Relaxed structures from a DFT study of interstitial O in amorphous In-Ga-Zn oxide (In:Ga:Zn = 3:1:2)

They can include metastable forms and reference structures, such as a clean host or a free molecule. Learned potentials proposed many of the starting structures, and made any amorphous part.

A periodic cell (Ga12In36O97Zn24, charge -2), relaxed in r2SCAN:
169
Lattice="13.0138 0 0 0 13.0138 0 0 0 13.0138" pbc="T T T"
O 2.108 0.762 0.107
O 12.157 2.838 0.075
O 3.294 3.161 0.256
In 5.353 4.266 0.344
In 8.584 4.451 0.263
O 10.787 0.13 0.394
O 4.54 9.66 0.541
O 7.628 12.962 0.453
O 1.893 8.135 0.604
O 4.607 12.913 0.604
In 1.295 10.038 0.98
O 7.046 3.201 1.208
Zn 10.718 9.323 1.154
In 1.077 6.4 1.334
O 9.508 10.818 1.305
Zn 12.134 12.005 1.275
Ga 9.264 12.662 1.285
O 12.406 5.137 1.436
Zn 10.786 6.203 1.562
O 7.38 8.302 1.63
O 4.626 7.14 1.722
Zn 2.803 12.93 1.681
Ga 12.325 3.317 1.851
Zn 6.164 12.799 1.865
O 12.39 10.024 2.094
In 2.685 3.23 2.225
O 9.123 5.305 2.197
In 5.432 9.004 2.213
O 2.448 11.156 2.291
O 4.667 4.093 2.426
Zn 8.172 10.064 2.362
O 2.424 5.319 2.5
O 10.371 7.855 2.47
O 6.415 10.974 2.591
O 0.766 2.694 2.708
O 10.833 2.877 2.8
O 12.6 12.885 2.907
O 9.227 0.286 3.005
O 3.101 1.277 3.008
Ga 4.588 5.905 3.07
O 0.424 7.139 3.193
In 8.295 7.15 3.18
In 6.4 3.308 3.295
O 6.21 1.023 3.377
O 6.44 5.672 3.54
In 11.041 1.022 3.737
In 12.06 8.55 3.691
Zn 1.16 1.122 3.901
In 9.731 4.233 3.991
O 4.539 9.354 4.041
O 8.146 9.242 4.134
In 2.864 10.763 4.307
Zn 12.813 11.496 4.329
O 8.059 3.063 4.433
In 1.694 6.054 4.404
O 0.692 9.726 4.55
O 3.755 6.455 4.638
In 4.426 0.948 4.66
In 7.993 0.869 4.702
In 6.258 10.672 4.712
O 8.877 6.023 4.845
O 1.526 12.305 4.945
O 11.414 4.891 5.112
O 4.512 11.941 5.106
O 12.597 1.525 5.151
O 5.062 2.899 5.194
O 11.078 11.682 5.215
O 7.968 11.755 5.326
O 1.511 4.272 5.374
Zn 6.995 5.663 5.421
O 10.858 8.471 5.404
In 9.57 10.19 5.492
O 9.852 1.542 5.611
O 2.576 1.624 5.65
Zn 3.221 3.48 5.806
O 6.488 7.48 5.823
In 4.481 8.082 5.822
In 12.647 3.437 5.979
O 1.201 7.252 6.138
Ga 1.13 9.104 6.215
In 10.278 6.534 6.319
O 2.903 9.674 6.253
O 6.817 0.832 6.489
Ga 1.734 0.266 6.553
O 5.761 9.844 6.601
In 11.194 0.273 6.672
O 6.703 4.636 7.006
In 6.085 2.624 7.184
Ga 7.271 8.429 7.183
Zn 9.652 2.658 7.32
O 9.939 4.602 7.439
O 8.531 9.898 7.351
O 0.112 12.87 7.381
O 3.815 4.096 7.52
Ga 0.576 6.282 7.535
In 4.217 11.03 7.486
In 7.603 12.011 7.457
O 8.64 7.113 7.642
O 0.067 9.637 7.566
O 4.361 7.184 7.7
O 3.033 12.693 7.708
O 11.597 2.157 7.762
O 0.174 4.486 7.786
O 11.833 6.789 7.814
O 9.565 12.609 7.817
Zn 5.109 5.479 7.873
O 1.49 2.086 8.525
O 8.155 2.828 8.643
In 8.12 5.17 8.573
In 2.134 4.108 8.707
Zn 12.131 8.457 8.734
In 0.108 11.356 8.704
O 5.9 11.715 8.677
O 5.064 1.864 8.851
Zn 3.146 1.16 9.042
O 1.731 6.31 8.991
O 6.832 8.54 9.009
In 11.293 4.933 9.056
Zn 3.322 7.608 9.139
Ga 12.777 1.982 9.226
O 3.725 9.736 9.23
O 6.087 4.992 9.615
In 8.739 9.163 9.598
Zn 9.896 12.259 9.684
Zn 5.523 0.193 9.945
O 10.703 8.693 9.913
O 1.708 11.475 9.885
O 11.551 11.347 9.982
O 9.503 5.465 10.077
In 5.636 9.715 10.143
Zn 5.082 3.321 10.172
O 10.074 1.077 10.272
Ga 8.502 2.022 10.268
O 12.095 3.4 10.298
O 0.507 9 10.328
O 3.146 3.597 10.395
O 8.501 11.092 10.351
Ga 2.278 9.816 10.542
O 12.163 6.211 10.62
O 12.925 0.8 10.663
O 3.637 0.505 10.845
O 7.207 0.778 10.77
Zn 0.957 7.041 10.841
Zn 5.859 6.197 11.044
O 2.794 7.985 10.952
In 10.261 7.054 11.316
In 11.912 9.909 11.387
O 5.683 11.325 11.44
O 8.555 8.194 11.515
O 5.636 8.058 11.567
In 1.446 12.649 11.559
Zn 7.534 12.041 11.672
In 11.28 1.456 11.867
O 5.422 2.536 12.009
O 8.754 2.781 11.983
Zn 2.686 4.535 11.953
In 12.259 4.663 12.092
O 4.252 5.687 12.24
O 2.644 10.788 12.189
O 1.161 5.608 12.334
Ga 3.782 1.502 12.431
Zn 7.148 1.774 12.709
O 6.97 5.66 12.696
O 11.425 8.395 12.674
O 0.047 11.259 12.71
Ga 4.378 11.269 12.732
O 10.355 5.499 12.764
In 3.856 7.739 12.797
Zn 7.253 7.704 12.78

A periodic cell (Ga12In36O97Zn24, charge -2), relaxed in HSE06:
169
Lattice="13.0138 0 0 0 13.0138 0 0 0 13.0138" pbc="T T T"
O 2.133 0.735 0.071
O 12.096 2.872 0.054
O 3.292 3.138 0.266
In 8.566 4.465 0.272
O 10.794 0.116 0.42
In 5.337 4.247 0.364
O 4.531 9.641 0.547
O 7.635 12.977 0.464
O 1.881 8.125 0.609
O 4.618 12.885 0.595
In 1.298 10.026 0.988
O 7.028 3.217 1.223
Zn 10.723 9.321 1.161
In 1.068 6.392 1.336
O 9.521 10.827 1.348
Zn 12.119 11.967 1.308
Ga 9.262 12.662 1.298
O 12.395 5.147 1.422
Zn 10.772 6.204 1.544
O 4.625 7.146 1.739
O 7.371 8.295 1.652
Zn 2.825 12.923 1.664
Ga 12.313 3.331 1.829
Zn 6.17 12.794 1.87
O 12.404 10 2.099
In 2.674 3.235 2.223
O 9.116 5.313 2.193
In 5.427 9.005 2.217
O 2.443 11.149 2.289
O 4.656 4.096 2.443
Zn 8.165 10.062 2.372
O 2.409 5.311 2.482
O 10.382 7.853 2.47
O 0.757 2.66 2.632
O 6.414 10.966 2.599
O 10.841 2.896 2.803
O 12.566 12.873 2.935
O 9.24 0.303 3.01
O 3.085 1.282 2.993
Ga 4.613 5.911 3.081
O 0.427 7.124 3.197
In 8.322 7.167 3.187
In 6.396 3.315 3.304
O 6.21 1.032 3.377
O 6.44 5.654 3.563
In 11.041 1.054 3.738
In 12.069 8.528 3.697
Zn 1.14 1.117 3.879
In 9.716 4.237 3.976
O 4.551 9.362 4.043
O 8.171 9.231 4.138
In 2.879 10.766 4.301
O 8.066 3.054 4.41
In 1.718 6.056 4.391
Zn 12.801 11.486 4.353
In 4.411 0.958 4.625
O 3.759 6.488 4.624
O 0.679 9.712 4.558
In 8.005 0.87 4.689
In 6.246 10.688 4.716
O 8.88 6.024 4.83
O 1.533 12.29 4.918
O 12.601 1.545 5.141
O 11.384 4.874 5.11
O 4.514 11.963 5.056
O 5.057 2.878 5.209
O 1.507 4.242 5.272
O 11.077 11.638 5.266
O 7.961 11.749 5.316
Zn 7.008 5.699 5.444
O 10.856 8.442 5.393
In 9.571 10.165 5.496
O 9.869 1.524 5.603
O 2.581 1.599 5.65
Zn 3.197 3.457 5.828
O 6.488 7.51 5.839
In 4.492 8.098 5.831
In 12.659 3.453 5.936
O 1.217 7.237 6.131
Ga 1.149 9.087 6.205
O 2.911 9.679 6.24
In 10.271 6.514 6.313
Ga 1.745 0.228 6.524
O 6.889 0.857 6.49
O 5.749 9.867 6.595
In 11.196 0.258 6.671
O 6.694 4.628 7.008
In 6.113 2.62 7.152
Ga 7.3 8.427 7.202
Zn 9.681 2.643 7.343
O 8.544 9.898 7.347
O 0.122 12.826 7.338
O 9.953 4.595 7.448
In 7.626 12.026 7.432
O 3.73 4.17 7.507
Ga 0.573 6.281 7.522
In 4.241 11.023 7.516
O 8.616 7.066 7.603
O 0.115 9.6 7.585
O 0.193 4.484 7.732
O 4.38 7.206 7.713
O 3.026 12.659 7.697
O 11.601 2.111 7.779
O 11.833 6.78 7.8
O 9.569 12.625 7.833
Zn 5.092 5.474 7.877
O 1.483 2.086 8.557
In 8.122 5.152 8.568
O 5.929 11.764 8.643
O 8.181 2.837 8.664
In 2.099 4.106 8.729
Zn 12.106 8.452 8.725
In 0.146 11.336 8.673
O 5.053 1.907 8.797
Zn 3.138 1.143 9.021
In 11.289 4.962 9.05
O 1.697 6.316 8.994
O 6.868 8.599 9.024
Zn 3.278 7.594 9.12
Ga 12.771 1.995 9.244
O 3.726 9.74 9.24
O 6.082 4.995 9.61
In 8.732 9.241 9.662
Zn 9.949 12.296 9.69
Zn 5.546 0.243 9.888
O 10.683 8.713 9.898
O 1.701 11.472 9.901
O 11.604 11.357 9.959
O 9.502 5.492 10.055
Zn 5.06 3.326 10.16
In 5.593 9.633 10.187
O 10.084 1.107 10.328
Ga 8.507 2.041 10.291
O 12.144 3.461 10.261
O 0.512 9.001 10.345
O 3.134 3.633 10.399
O 8.604 11.133 10.443
O 12.138 6.237 10.621
Ga 2.276 9.81 10.556
O 12.933 0.827 10.697
O 3.687 0.517 10.813
O 7.204 0.797 10.769
Zn 0.948 7.046 10.852
O 2.805 7.986 10.957
Zn 5.849 6.149 11.079
In 10.242 7.072 11.301
In 11.918 9.92 11.366
O 5.704 11.249 11.447
O 8.541 8.2 11.523
O 5.621 8.018 11.585
In 1.419 12.622 11.569
Zn 7.507 12.058 11.667
In 11.304 1.414 11.907
O 5.411 2.546 12.01
O 8.703 2.821 11.989
Zn 2.675 4.525 11.983
In 12.23 4.684 12.073
O 2.651 10.78 12.189
O 1.137 5.601 12.335
O 4.24 5.673 12.283
Ga 3.786 1.494 12.404
O 11.388 8.435 12.643
Zn 7.139 1.788 12.716
O 10.33 5.516 12.748
O 6.954 5.654 12.719
O 0.052 11.246 12.725
Ga 4.388 11.247 12.726
In 3.844 7.722 12.816
Zn 7.247 7.693 12.796
